Relaxed structures from a DFT study of interstitial W inside the layer in free-standing monolayer WS2 (2H) under 2% biaxial compression

They can include metastable forms and reference structures, such as a clean host or a free molecule. Learned potentials proposed many of the starting structures, and made any amorphous part.

A slab (S72W37, charge +2), relaxed in r2SCAN+rVV10:
109
Lattice="18.6395 0 0 -9.3197 16.1423 0 0 0 19" pbc="T T F"
S -0.007 2.157 7.604
S -7.458 15.057 7.608
S 7.515 15.098 7.664
S 6.209 1.797 7.909
S 9.316 1.795 7.912
S 12.416 1.8 7.907
S 15.527 1.819 7.928
S -1.582 4.531 7.924
S 1.571 4.533 7.91
S 4.662 4.476 7.909
S 7.763 4.481 7.913
S 10.866 4.485 7.911
S 13.968 4.49 7.911
S -3.11 7.191 7.908
S 0.001 7.192 7.909
S 3.111 7.185 7.915
S 6.214 7.169 7.912
S 9.318 7.166 7.911
S 12.422 7.171 7.91
S 10.874 9.85 7.912
S -4.647 9.853 7.909
S -1.547 9.868 7.911
S 1.559 9.872 7.911
S 4.661 9.862 7.912
S 7.768 9.851 7.908
S -6.188 12.507 7.927
S -3.091 12.546 7.91
S 6.216 12.531 7.93
S 9.338 12.532 7.927
S 0.009 12.555 7.911
S 3.108 12.555 7.907
S -4.61 15.235 7.912
S -1.542 15.243 7.916
S 1.552 15.247 7.912
S 4.642 15.257 7.929
S 3.078 1.778 7.962
W 0.052 0.032 8.334
W 6.225 0.006 9.5
W 9.324 0.003 9.5
W 12.414 0.013 9.499
W 15.554 0.01 9.499
W -1.546 2.72 9.499
W 4.662 2.69 9.5
W 7.763 2.688 9.5
W 10.867 2.694 9.499
W 13.963 2.696 9.498
W 1.484 2.754 9.5
W 0.004 5.403 9.499
W 3.119 5.388 9.499
W 6.21 5.378 9.5
W 9.316 5.377 9.499
W 12.418 5.382 9.499
W 15.515 5.408 9.499
W -1.554 8.08 9.499
W 1.556 8.084 9.499
W 4.665 8.071 9.499
W 7.768 8.062 9.499
W 10.871 8.061 9.499
W 13.976 8.068 9.499
W 6.217 10.741 9.499
W 9.317 10.742 9.5
W 12.442 10.731 9.5
W -3.099 10.756 9.5
W 0.006 10.764 9.5
W 3.111 10.765 9.499
W -7.743 13.442 9.5
W -4.637 13.443 9.501
W -1.541 13.446 9.5
W 4.651 13.446 9.499
W 1.56 13.452 9.5
W 7.79 13.461 9.5
W -6.196 16.051 9.501
W 0.052 0.032 10.67
S 3.078 1.778 11.039
S 6.209 1.797 11.091
S 9.317 1.795 11.087
S 12.417 1.8 11.091
S 15.526 1.819 11.07
S -1.582 4.531 11.074
S 1.571 4.534 11.089
S 4.662 4.477 11.09
S 7.764 4.481 11.086
S 10.867 4.485 11.087
S 13.968 4.49 11.086
S -3.111 7.19 11.09
S 0.001 7.192 11.089
S 3.111 7.185 11.084
S 6.214 7.169 11.087
S 9.318 7.166 11.087
S 12.422 7.17 11.088
S 10.873 9.849 11.087
S -4.647 9.852 11.091
S -1.547 9.868 11.088
S 1.559 9.872 11.088
S 4.661 9.862 11.087
S 7.767 9.85 11.091
S -6.188 12.506 11.074
S -3.09 12.546 11.09
S 6.216 12.531 11.069
S 9.338 12.532 11.073
S 0.01 12.555 11.089
S 3.108 12.555 11.092
S -4.609 15.235 11.09
S -1.542 15.243 11.085
S 1.553 15.247 11.087
S 4.642 15.258 11.069
S 7.514 15.098 11.335
S -0.008 2.158 11.396
S -7.457 15.057 11.394

A slab (S72W37, charge +2, net moment 2 μB), relaxed in r2SCAN+rVV10:
109
Lattice="18.6395 0 0 -9.3197 16.1423 0 0 0 19" pbc="T T F"
S -0.002 2.133 7.622
S -7.472 15.073 7.623
S 7.471 15.074 7.625
S 3.113 1.795 7.941
S 6.22 1.798 7.916
S 9.319 1.795 7.92
S 12.417 1.798 7.916
S 15.525 1.796 7.941
S -1.578 4.519 7.925
S 1.576 4.519 7.925
S 4.669 4.486 7.915
S 7.769 4.484 7.92
S 10.868 4.484 7.92
S 13.969 4.486 7.915
S -3.111 7.184 7.917
S -0.001 7.185 7.914
S 3.11 7.184 7.918
S 6.215 7.171 7.92
S 9.319 7.169 7.92
S 12.422 7.171 7.919
S -4.654 9.855 7.918
S -1.552 9.865 7.919
S 1.551 9.865 7.919
S 4.652 9.855 7.919
S 7.767 9.853 7.917
S 10.871 9.853 7.916
S -6.194 12.515 7.927
S -3.097 12.548 7.916
S 3.096 12.548 7.917
S 6.193 12.516 7.928
S 9.319 12.545 7.942
S -0.001 12.551 7.92
S -4.618 15.246 7.927
S -1.543 15.242 7.919
S 1.542 15.242 7.919
S 4.617 15.247 7.928
W 0.001 -0.001 8.326
W 6.233 0.006 9.506
W 9.319 0.002 9.508
W 12.404 0.006 9.506
W -1.532 2.71 9.5
W 1.529 2.709 9.5
W 4.671 2.696 9.505
W 7.769 2.692 9.507
W 10.868 2.692 9.507
W 13.966 2.696 9.504
W -0.001 5.397 9.503
W 3.123 5.394 9.505
W 6.217 5.38 9.507
W 9.319 5.379 9.508
W 12.42 5.381 9.507
W 15.515 5.394 9.504
W -1.554 8.075 9.506
W 1.552 8.075 9.506
W 4.662 8.068 9.507
W 7.767 8.065 9.508
W 10.871 8.065 9.507
W 13.975 8.068 9.506
W 6.208 10.738 9.506
W 9.319 10.745 9.506
W 12.43 10.738 9.506
W -3.103 10.757 9.507
W -0.001 10.76 9.508
W 3.101 10.758 9.508
W -4.645 13.441 9.505
W -1.55 13.448 9.507
W 1.548 13.448 9.508
W 4.644 13.442 9.506
W -7.738 13.46 9.502
W 7.737 13.46 9.503
W -6.209 16.11 9.502
W 6.207 16.112 9.503
W 0.001 0 10.663
S 3.109 1.795 11.063
S 6.218 1.798 11.096
S 9.319 1.796 11.096
S 12.419 1.798 11.096
S 15.528 1.796 11.063
S -1.577 4.517 11.079
S 1.574 4.516 11.08
S 4.667 4.485 11.095
S 7.768 4.484 11.095
S 10.869 4.484 11.095
S 13.971 4.485 11.095
S -3.111 7.182 11.094
S -0.001 7.182 11.095
S 3.109 7.182 11.094
S 6.215 7.171 11.095
S 9.319 7.169 11.095
S 12.423 7.171 11.095
S -4.655 9.855 11.094
S -1.552 9.864 11.095
S 1.551 9.864 11.096
S 4.653 9.856 11.095
S 7.768 9.855 11.097
S 10.871 9.855 11.096
S -6.196 12.517 11.081
S -3.099 12.549 11.097
S 3.098 12.549 11.098
S 6.195 12.518 11.082
S 9.319 12.548 11.064
S -0.001 12.551 11.096
S -4.621 15.247 11.081
S -1.545 15.242 11.095
S 1.543 15.243 11.095
S 4.62 15.248 11.081
S -0.002 2.131 11.374
S -7.476 15.074 11.378
S 7.476 15.076 11.377

A slab (S72W37), relaxed in r2SCAN+rVV10:
109
Lattice="18.6395 0 0 -9.3197 16.1423 0 0 0 19" pbc="T T F"
S -0.001 2.145 7.647
S -7.46 15.066 7.651
S 7.465 15.069 7.654
S 3.105 1.79 7.94
S 6.218 1.796 7.911
S 9.321 1.795 7.914
S 12.424 1.796 7.913
S 15.536 1.79 7.941
S -1.575 4.529 7.919
S 1.578 4.529 7.919
S 4.667 4.484 7.91
S 7.77 4.484 7.913
S 10.872 4.484 7.913
S 13.975 4.483 7.909
S -3.109 7.188 7.905
S 0.002 7.193 7.901
S 3.112 7.188 7.907
S 6.218 7.173 7.913
S 9.321 7.173 7.914
S 12.424 7.173 7.911
S -4.649 9.857 7.908
S -1.548 9.868 7.906
S 1.554 9.868 7.908
S 4.653 9.857 7.912
S 7.77 9.861 7.915
S 10.872 9.861 7.913
S -6.183 12.513 7.925
S -3.089 12.547 7.906
S 3.094 12.547 7.91
S 6.187 12.514 7.928
S 0.003 12.553 7.91
S 9.321 12.558 7.944
S -4.607 15.241 7.924
S -1.538 15.241 7.911
S 1.544 15.241 7.913
S 4.612 15.241 7.928
W 0.004 0.001 8.368
W 6.242 0.001 9.499
W 9.322 0 9.5
W 12.401 0.001 9.502
W -1.527 2.727 9.497
W 1.527 2.726 9.496
W 4.666 2.693 9.497
W 7.769 2.692 9.499
W 10.873 2.692 9.499
W 13.976 2.693 9.498
W -3.12 5.404 9.494
W 0.002 5.415 9.492
W 3.122 5.403 9.495
W 6.217 5.38 9.497
W 9.321 5.38 9.498
W 12.425 5.381 9.496
W -4.659 8.071 9.495
W -1.551 8.08 9.492
W 1.554 8.08 9.494
W 4.662 8.071 9.498
W 7.769 8.068 9.5
W 10.873 8.068 9.499
W -6.199 10.737 9.499
W 6.203 10.738 9.502
W -3.096 10.758 9.496
W 0.002 10.761 9.496
W 3.101 10.758 9.499
W 9.322 10.755 9.502
W -4.629 13.435 9.499
W -1.544 13.446 9.498
W 1.548 13.447 9.5
W 4.633 13.435 9.503
W -7.721 13.456 9.502
W 7.725 13.457 9.505
W -6.194 16.1 9.5
W 6.198 16.103 9.503
W 0.005 0.002 10.638
S 3.104 1.793 11.056
S 6.217 1.797 11.085
S 9.321 1.796 11.085
S 12.425 1.798 11.087
S 15.537 1.795 11.059
S -1.574 4.533 11.069
S 1.576 4.531 11.07
S 4.665 4.485 11.083
S 7.769 4.485 11.083
S 10.874 4.485 11.083
S 13.978 4.487 11.083
S -3.106 7.188 11.081
S 0.001 7.193 11.084
S 3.109 7.187 11.083
S 6.216 7.172 11.084
S 9.322 7.171 11.084
S 12.427 7.173 11.082
S -4.646 9.855 11.084
S -1.548 9.865 11.082
S 1.551 9.865 11.084
S 4.651 9.854 11.088
S 7.77 9.859 11.089
S 10.875 9.859 11.087
S -6.181 12.511 11.075
S -3.088 12.544 11.089
S 0.001 12.549 11.086
S 3.092 12.545 11.093
S 6.186 12.512 11.079
S 9.323 12.557 11.062
S -4.606 15.241 11.075
S -1.539 15.24 11.087
S 1.542 15.241 11.089
S 4.611 15.243 11.078
S 0 2.149 11.348
S -7.458 15.068 11.352
S 7.465 15.071 11.353

A slab (S72W37), relaxed in r2SCAN+rVV10:
109
Lattice="18.6395 0 0 -9.3197 16.1423 0 0 0 19" pbc="T T F"
S -7.323 14.958 7.394
S 0.197 1.621 7.608
S -6.055 12.377 7.718
S 9.324 12.422 7.667
S 7.622 15.177 7.654
S 3.081 1.845 7.847
S 7.732 9.783 7.804
S 10.901 9.761 7.819
S -3.013 12.507 7.844
S 6.151 12.497 7.769
S -4.478 15.206 7.761
S 4.546 15.257 7.849
S 6.229 1.804 7.881
S 4.597 4.48 7.916
S 7.753 4.47 7.926
S 6.176 7.128 7.884
S 9.313 7.118 7.902
S 3.051 7.153 7.931
S -4.599 9.795 7.893
S 4.622 9.82 7.852
S 1.535 9.856 7.911
S 3.075 12.544 7.865
S 0.028 12.551 7.897
S -1.482 15.247 7.883
S 1.557 15.278 7.936
S 9.345 1.813 7.954
S 12.478 1.854 8.048
S 1.411 4.5 8.045
S 10.89 4.481 8.006
S 12.441 7.128 7.987
S -1.529 9.838 7.951
S -3.117 7.195 8.062
S -0.036 7.184 8.053
S 15.642 1.927 8.212
S 13.997 4.524 8.151
S -1.631 4.6 8.267
W -8.946 15.664 8.835
W -7.656 13.286 9.202
W 7.782 13.39 9.248
W -6.126 16.047 9.241
W 9.318 10.71 9.337
W 7.742 8.043 9.447
W 6.205 10.736 9.39
W 12.454 10.71 9.403
W -4.606 13.408 9.357
W 4.646 13.434 9.421
W -3.063 16.127 9.435
W 9.322 0.003 9.519
W 17.578 1.184 9.523
W 1.448 2.633 9.503
W 4.637 2.655 9.456
W 7.745 2.682 9.508
W 3.066 5.378 9.534
W 6.176 5.358 9.492
W 9.285 5.37 9.532
W 1.563 8.118 9.548
W 4.643 8.054 9.473
W 10.847 8.054 9.489
W -3.091 10.771 9.49
W 0.015 10.786 9.511
W 3.11 10.76 9.458
W -1.525 13.452 9.467
W 1.561 13.455 9.488
W 6.028 16.028 9.489
W 10.852 2.693 9.589
W 12.383 5.402 9.643
W -4.69 8.122 9.578
W -1.564 8.14 9.626
W 3.089 16.136 9.555
W 13.942 2.731 9.734
W -0.034 5.508 9.754
W -3.195 5.562 9.786
W -1.78 3.272 10.169
S -7.708 15.115 10.728
S 9.362 12.543 10.833
S 7.928 15.251 10.786
S -6.2 12.533 10.921
S 6.288 12.561 10.931
S -4.668 15.207 10.934
S 3.053 1.66 10.951
S 4.689 9.875 11.025
S 7.773 9.876 10.973
S 10.841 9.897 10.993
S 3.136 12.54 11.041
S -3.116 12.588 11.029
S 6.17 1.754 11.054
S 9.266 1.78 11.126
S 4.63 4.431 11.072
S 7.711 4.472 11.097
S 3.126 7.187 11.104
S 6.198 7.168 11.055
S 9.269 7.193 11.076
S 1.592 9.929 11.096
S -4.691 9.953 11.086
S -1.548 9.973 11.136
S 0.012 12.582 11.081
S 4.614 15.135 11.126
S -1.568 15.233 11.068
S 1.531 15.221 11.11
S 12.351 1.763 11.209
S 1.59 4.446 11.152
S 10.788 4.491 11.175
S 12.352 7.248 11.16
S 0.06 7.361 11.225
S 15.413 1.696 11.333
S 13.867 4.551 11.316
S -3.184 7.406 11.266
S -0.045 2.069 11.419
S -1.577 5.031 11.606

A slab (S72W37, charge +1, net moment 1 μB), relaxed in r2SCAN+rVV10:
109
Lattice="18.6395 0 0 -9.3197 16.1423 0 0 0 19" pbc="T T F"
S -0.008 2.158 7.627
S -7.457 15.057 7.63
S 7.495 15.088 7.658
S 6.212 1.796 7.915
S 9.318 1.795 7.918
S 12.419 1.799 7.914
S 15.529 1.808 7.936
S -1.58 4.534 7.927
S 1.573 4.533 7.92
S 4.663 4.48 7.915
S 7.766 4.482 7.918
S 10.868 4.485 7.917
S 13.971 4.489 7.915
S -3.109 7.19 7.914
S 0.001 7.194 7.913
S 3.111 7.187 7.917
S 6.215 7.17 7.917
S 9.319 7.168 7.917
S 12.423 7.172 7.917
S -4.647 9.854 7.914
S -1.547 9.868 7.916
S 1.556 9.87 7.916
S 4.657 9.859 7.915
S 7.768 9.854 7.914
S 10.874 9.853 7.916
S -6.184 12.507 7.929
S -3.089 12.546 7.913
S 6.204 12.523 7.93
S 9.33 12.54 7.934
S 0.006 12.554 7.916
S 3.102 12.552 7.912
S -4.608 15.237 7.921
S -1.54 15.242 7.918
S 1.548 15.244 7.916
S 4.628 15.251 7.929
S 3.09 1.784 7.955
W 0.035 0.022 8.343
W 6.233 0.003 9.504
W 9.323 0.002 9.504
W 12.409 0.008 9.503
W -1.542 2.725 9.501
W 1.503 2.742 9.501
W 4.663 2.691 9.503
W 7.765 2.69 9.504
W 10.869 2.693 9.503
W 13.968 2.696 9.502
W -3.123 5.407 9.503
W 0.003 5.411 9.502
W 3.12 5.396 9.503
W 6.213 5.378 9.504
W 9.317 5.378 9.504
W 12.42 5.381 9.503
W -1.552 8.08 9.504
W 1.555 8.082 9.504
W 4.664 8.072 9.504
W 7.768 8.064 9.504
W 10.871 8.063 9.504
W 13.978 8.07 9.504
W 6.211 10.74 9.503
W 9.32 10.747 9.503
W 12.441 10.732 9.503
W -3.098 10.757 9.504
W 0.005 10.764 9.504
W 3.107 10.763 9.504
W -7.737 13.442 9.502
W -4.632 13.439 9.503
W -1.543 13.446 9.504
W 4.645 13.443 9.502
W 1.555 13.45 9.504
W 7.762 13.459 9.501
W -6.196 16.073 9.502
W 6.218 16.129 9.501
W 0.036 0.022 10.649
S 3.088 1.784 11.05
S 6.211 1.796 11.092
S 9.318 1.796 11.09
S 12.42 1.799 11.092
S 15.53 1.807 11.067
S -1.58 4.532 11.077
S 1.573 4.532 11.085
S 4.662 4.48 11.092
S 7.765 4.482 11.089
S 10.869 4.484 11.09
S 13.971 4.488 11.09
S -3.109 7.189 11.093
S 0.001 7.193 11.094
S 3.111 7.186 11.09
S 6.215 7.17 11.09
S 9.319 7.168 11.091
S 12.423 7.171 11.09
S -4.648 9.854 11.094
S -1.547 9.868 11.092
S 1.556 9.87 11.092
S 4.657 9.86 11.091
S 7.768 9.854 11.092
S 10.874 9.854 11.09
S -6.186 12.508 11.076
S -3.09 12.546 11.095
S 6.205 12.524 11.074
S 9.329 12.541 11.07
S 0.007 12.554 11.092
S 3.103 12.552 11.094
S -4.609 15.237 11.086
S -1.54 15.242 11.09
S 1.549 15.245 11.091
S 4.63 15.252 11.074
S 7.498 15.089 11.341
S -0.008 2.156 11.373
S -7.459 15.058 11.372

A slab (S72W37, charge +2, net moment 2 μB), relaxed in HSE06:
109
Lattice="18.5744 0 0 -9.2872 16.0859 0 0 0 19" pbc="T T F"
S 0.001 2.131 7.626
S -7.441 15.02 7.625
S 7.443 15.021 7.626
S 3.104 1.792 7.943
S 6.199 1.793 7.915
S 9.288 1.79 7.918
S 12.376 1.793 7.915
S 15.472 1.792 7.943
S -1.57 4.501 7.928
S 1.571 4.501 7.928
S 4.653 4.472 7.915
S 7.743 4.47 7.918
S 10.833 4.47 7.918
S 13.923 4.472 7.915
S 6.195 7.148 7.917
S 9.288 7.146 7.917
S 12.381 7.148 7.917
S -3.098 7.158 7.917
S 0.001 7.159 7.914
S 3.1 7.158 7.917
S -4.637 9.823 7.917
S -1.545 9.832 7.917
S 1.547 9.832 7.917
S 4.638 9.823 7.917
S 7.741 9.821 7.915
S 10.834 9.821 7.915
S -6.174 12.476 7.928
S -3.087 12.507 7.914
S 0.001 12.509 7.917
S 3.088 12.507 7.914
S 6.176 12.476 7.928
S 9.288 12.503 7.943
S -4.604 15.196 7.928
S -1.538 15.191 7.917
S 1.539 15.191 7.917
S 4.606 15.196 7.928
W 0.001 0 8.33
W 6.212 0.007 9.501
W 9.288 0.003 9.501
W 12.364 0.007 9.501
W -1.526 2.698 9.5
W 1.527 2.698 9.5
W 4.657 2.688 9.5
W 7.743 2.684 9.5
W 10.832 2.685 9.501
W 13.919 2.688 9.5
W 0.001 5.379 9.5
W 3.112 5.376 9.5
W 6.197 5.363 9.5
W 9.288 5.362 9.5
W 12.379 5.363 9.5
W 15.463 5.376 9.5
W -1.547 8.048 9.5
W 1.548 8.048 9.5
W 4.647 8.041 9.5
W 7.741 8.038 9.5
W 10.834 8.038 9.5
W 13.929 8.041 9.5
W -3.091 10.722 9.5
W 0.001 10.724 9.5
W 3.092 10.722 9.5
W 6.188 10.704 9.5
W 9.288 10.709 9.5
W 12.387 10.703 9.5
W -7.713 13.415 9.5
W -4.628 13.396 9.5
W -1.543 13.403 9.5
W 1.545 13.403 9.501
W 4.63 13.396 9.5
W 7.715 13.415 9.5
W -6.187 16.059 9.5
W 6.189 16.059 9.501
W 0.001 0.001 10.666
S 3.104 1.792 11.058
S 6.199 1.793 11.086
S 9.288 1.791 11.083
S 12.376 1.793 11.086
S 15.472 1.792 11.058
S -1.569 4.501 11.072
S 1.571 4.5 11.072
S 4.653 4.472 11.086
S 7.743 4.47 11.083
S 10.833 4.47 11.083
S 13.923 4.472 11.086
S 6.195 7.148 11.083
S 9.288 7.146 11.083
S 12.381 7.148 11.083
S -3.098 7.158 11.083
S 0.001 7.159 11.086
S 3.1 7.158 11.083
S -4.637 9.823 11.083
S -1.545 9.831 11.084
S 1.547 9.831 11.084
S 4.638 9.823 11.083
S 7.742 9.821 11.086
S 10.834 9.821 11.086
S -6.174 12.476 11.072
S -3.087 12.506 11.086
S 0.001 12.509 11.084
S 3.088 12.506 11.086
S 6.176 12.476 11.073
S 9.288 12.503 11.057
S -4.605 15.196 11.073
S -1.538 15.191 11.084
S 1.539 15.191 11.084
S 4.606 15.196 11.073
S 0 2.131 11.374
S -7.442 15.02 11.375
S 7.444 15.021 11.374

A slab (S72W37, charge +2), relaxed in HSE06:
109
Lattice="18.5744 0 0 -9.2872 16.0859 0 0 0 19" pbc="T T F"
S -0.007 2.152 7.608
S -7.429 15.005 7.61
S 7.478 15.042 7.662
S 6.186 1.791 7.914
S 9.282 1.789 7.917
S 12.37 1.794 7.912
S 15.468 1.814 7.932
S -1.576 4.511 7.93
S 1.563 4.515 7.915
S 4.644 4.462 7.914
S 7.735 4.466 7.918
S 10.827 4.469 7.916
S 13.918 4.475 7.917
S 6.19 7.144 7.917
S 9.284 7.141 7.916
S 12.377 7.146 7.916
S -3.101 7.165 7.913
S 0 7.167 7.914
S 3.099 7.159 7.919
S -4.633 9.819 7.913
S -1.543 9.834 7.916
S 1.552 9.838 7.916
S 4.643 9.828 7.916
S 7.738 9.816 7.912
S 10.834 9.816 7.916
S -6.17 12.467 7.931
S -3.082 12.503 7.914
S 0.008 12.512 7.916
S 3.096 12.512 7.911
S 6.194 12.489 7.936
S 9.303 12.487 7.93
S -4.597 15.183 7.916
S -1.539 15.191 7.92
S 1.546 15.194 7.917
S 4.626 15.206 7.935
S 3.068 1.773 7.967
W 0.044 0.027 8.334
W 6.201 0.006 9.5
W 9.289 0.003 9.5
W 12.368 0.013 9.5
W 15.503 0.012 9.499
W -1.546 2.705 9.5
W 1.477 2.741 9.5
W 4.645 2.681 9.5
W 7.734 2.679 9.5
W 10.828 2.685 9.5
W 13.912 2.686 9.499
W 0.004 5.385 9.5
W 3.105 5.368 9.5
W 6.187 5.359 9.5
W 9.281 5.359 9.5
W 12.373 5.364 9.499
W 15.461 5.388 9.499
W 4.647 8.044 9.5
W 7.739 8.034 9.499
W 10.831 8.033 9.499
W 13.927 8.041 9.499
W -1.55 8.051 9.499
W 1.548 8.055 9.499
W -3.09 10.719 9.499
W 0.004 10.727 9.499
W 3.099 10.729 9.5
W 6.195 10.704 9.499
W 9.283 10.705 9.499
W 12.396 10.696 9.499
W -7.723 13.395 9.499
W -4.622 13.397 9.499
W -1.538 13.4 9.5
W 1.553 13.405 9.5
W 4.634 13.4 9.5
W 7.764 13.418 9.499
W -6.178 15.996 9.5
W 0.045 0.029 10.668
S 3.068 1.773 11.034
S 6.186 1.791 11.086
S 9.282 1.789 11.082
S 12.371 1.794 11.087
S 15.468 1.814 11.067
S -1.576 4.512 11.069
S 1.563 4.516 11.085
S 4.644 4.462 11.086
S 7.735 4.466 11.081
S 10.827 4.469 11.083
S 13.918 4.475 11.082
S 6.19 7.144 11.082
S 9.284 7.142 11.083
S 12.378 7.146 11.083
S -3.101 7.165 11.085
S -0.001 7.167 11.085
S 3.099 7.159 11.08
S -4.633 9.819 11.085
S -1.543 9.834 11.082
S 1.552 9.838 11.083
S 4.643 9.828 11.083
S 7.739 9.816 11.086
S 10.834 9.816 11.082
S -6.17 12.466 11.067
S -3.082 12.503 11.085
S 0.008 12.511 11.083
S 3.096 12.512 11.088
S 6.194 12.489 11.063
S 9.303 12.487 11.068
S -4.597 15.182 11.084
S -1.539 15.19 11.08
S 1.546 15.194 11.082
S 4.626 15.206 11.064
S 7.479 15.042 11.338
S -0.007 2.154 11.392
S -7.428 15.004 11.39

A slab (S72W37, charge +1, net moment 1 μB), relaxed in HSE06:
109
Lattice="18.5744 0 0 -9.2872 16.0859 0 0 0 19" pbc="T T F"
S -0.008 2.157 7.632
S -7.426 15.002 7.634
S 7.463 15.032 7.66
S 6.188 1.79 7.917
S 9.284 1.789 7.92
S 12.374 1.793 7.917
S 15.472 1.802 7.94
S -1.575 4.516 7.932
S 1.565 4.516 7.923
S 4.644 4.464 7.917
S 7.736 4.466 7.92
S 10.829 4.469 7.919
S 13.921 4.473 7.919
S 6.191 7.145 7.919
S 9.284 7.143 7.919
S 12.379 7.146 7.919
S -3.1 7.164 7.916
S 0 7.169 7.915
S 3.098 7.161 7.919
S -4.633 9.82 7.915
S -1.543 9.834 7.918
S 1.549 9.836 7.918
S 4.639 9.825 7.918
S 7.739 9.819 7.916
S 10.834 9.818 7.917
S -6.166 12.465 7.931
S -3.08 12.502 7.914
S 0.005 12.511 7.918
S 3.091 12.509 7.914
S 6.182 12.481 7.934
S 9.295 12.495 7.936
S -4.595 15.185 7.923
S -1.536 15.189 7.92
S 1.542 15.192 7.919
S 4.613 15.2 7.934
S 3.078 1.778 7.958
W 0.033 0.021 8.348
W 6.209 0.003 9.501
W 9.289 0.001 9.502
W 12.365 0.008 9.501
W -1.541 2.714 9.501
W 1.497 2.73 9.501
W 4.644 2.681 9.501
W 7.736 2.68 9.501
W 10.829 2.684 9.502
W 13.918 2.687 9.501
W 0.002 5.393 9.501
W 3.107 5.377 9.501
W 6.189 5.359 9.501
W 9.283 5.359 9.501
W 12.375 5.363 9.501
W 15.461 5.388 9.501
W 4.646 8.044 9.501
W 7.739 8.036 9.501
W 10.832 8.035 9.5
W 13.928 8.042 9.5
W -1.549 8.052 9.501
W 1.548 8.054 9.501
W -3.089 10.72 9.5
W 0.003 10.726 9.501
W 3.095 10.726 9.501
W 6.188 10.703 9.5
W 9.285 10.709 9.5
W 12.396 10.696 9.5
W -7.714 13.393 9.5
W -4.617 13.392 9.5
W -1.539 13.4 9.501
W 1.549 13.404 9.501
W 4.629 13.397 9.501
W 7.736 13.413 9.5
W -6.177 16.017 9.5
W 6.198 16.075 9.501
W 0.033 0.022 10.647
S 3.077 1.777 11.044
S 6.188 1.79 11.085
S 9.284 1.789 11.083
S 12.375 1.793 11.086
S 15.472 1.802 11.063
S -1.575 4.516 11.07
S 1.565 4.516 11.079
S 4.644 4.464 11.085
S 7.736 4.467 11.082
S 10.829 4.469 11.083
S 13.921 4.473 11.084
S 6.191 7.145 11.082
S 9.285 7.144 11.083
S 12.379 7.147 11.082
S -3.1 7.165 11.086
S -0.001 7.169 11.087
S 3.098 7.161 11.083
S -4.633 9.82 11.085
S -1.543 9.834 11.083
S 1.549 9.836 11.084
S 4.64 9.826 11.084
S 7.739 9.819 11.085
S 10.834 9.819 11.082
S -6.166 12.465 11.068
S -3.081 12.502 11.087
S 0.005 12.51 11.084
S 3.091 12.509 11.087
S 6.183 12.481 11.067
S 9.295 12.495 11.063
S -4.596 15.184 11.078
S -1.537 15.189 11.083
S 1.542 15.191 11.084
S 4.614 15.199 11.068
S 7.465 15.032 11.34
S -0.008 2.156 11.368
S -7.428 15.001 11.365

A slab (S72W37), relaxed in HSE06:
109
Lattice="18.5744 0 0 -9.2872 16.0859 0 0 0 19" pbc="T T F"
S -0.001 2.148 7.658
S -7.426 15.01 7.655
S 7.426 15.012 7.658
S 3.095 1.787 7.948
S 6.197 1.791 7.924
S 9.288 1.789 7.93
S 12.379 1.791 7.928
S -1.57 4.514 7.935
S 1.57 4.515 7.933
S 4.65 4.47 7.923
S 7.743 4.469 7.928
S 10.834 4.469 7.929
S 13.925 4.469 7.926
S 6.194 7.149 7.927
S 9.288 7.146 7.928
S 12.381 7.147 7.928
S -3.098 7.162 7.923
S 0 7.169 7.919
S 3.099 7.164 7.923
S -4.633 9.821 7.923
S -1.544 9.833 7.924
S 1.545 9.833 7.925
S 4.633 9.822 7.925
S 7.74 9.825 7.925
S 10.834 9.824 7.924
S -6.162 12.468 7.933
S -3.078 12.502 7.919
S 0.001 12.508 7.926
S 3.079 12.502 7.923
S 6.161 12.469 7.936
S 9.287 12.511 7.948
S -4.592 15.188 7.933
S -1.534 15.188 7.925
S 1.536 15.188 7.927
S 4.592 15.189 7.938
S 15.479 1.787 7.951
W 0.001 -0.001 8.365
W 6.217 0.001 9.506
W 9.287 0 9.51
W 12.357 0.001 9.51
W -1.523 2.716 9.504
W 1.523 2.716 9.502
W 4.649 2.684 9.504
W 7.741 2.683 9.508
W 10.834 2.683 9.511
W 13.926 2.684 9.508
W -3.11 5.384 9.507
W 0.001 5.396 9.504
W 3.111 5.384 9.505
W 6.195 5.362 9.507
W 9.288 5.362 9.509
W 12.381 5.362 9.509
W -4.644 8.042 9.507
W 4.644 8.043 9.507
W 7.741 8.04 9.508
W 10.834 8.04 9.508
W -1.547 8.052 9.506
W 1.547 8.052 9.507
W -6.179 10.7 9.505
W -3.088 10.72 9.506
W 0 10.724 9.508
W 3.088 10.72 9.509
W 6.18 10.701 9.507
W 9.287 10.718 9.505
W -7.697 13.408 9.501
W -4.615 13.388 9.504
W -1.541 13.4 9.508
W 1.541 13.4 9.51
W 4.615 13.388 9.508
W 7.697 13.409 9.502
W -6.175 16.046 9.501
W 6.174 16.047 9.505
W 0.002 0.002 10.624
S 3.093 1.785 11.056
S 6.193 1.791 11.088
S 9.286 1.79 11.09
S 12.381 1.791 11.092
S 15.483 1.786 11.06
S -1.568 4.513 11.075
S 1.571 4.513 11.074
S 4.648 4.468 11.087
S 7.74 4.469 11.089
S 10.834 4.47 11.091
S 13.928 4.469 11.09
S 6.193 7.148 11.088
S 9.288 7.148 11.089
S 12.382 7.149 11.088
S -3.097 7.162 11.09
S 0 7.167 11.092
S 3.098 7.161 11.089
S -4.634 9.822 11.089
S -1.545 9.832 11.09
S 1.544 9.831 11.091
S 4.634 9.822 11.091
S 7.742 9.827 11.089
S 10.834 9.827 11.088
S -6.164 12.47 11.073
S -3.082 12.502 11.093
S -0.001 12.507 11.092
S 3.081 12.502 11.096
S 6.165 12.471 11.076
S 9.288 12.514 11.057
S -4.596 15.188 11.073
S -1.538 15.188 11.091
S 1.536 15.188 11.094
S 4.596 15.189 11.077
S 0.001 2.147 11.345
S -7.43 15.012 11.343
S 7.433 15.014 11.344
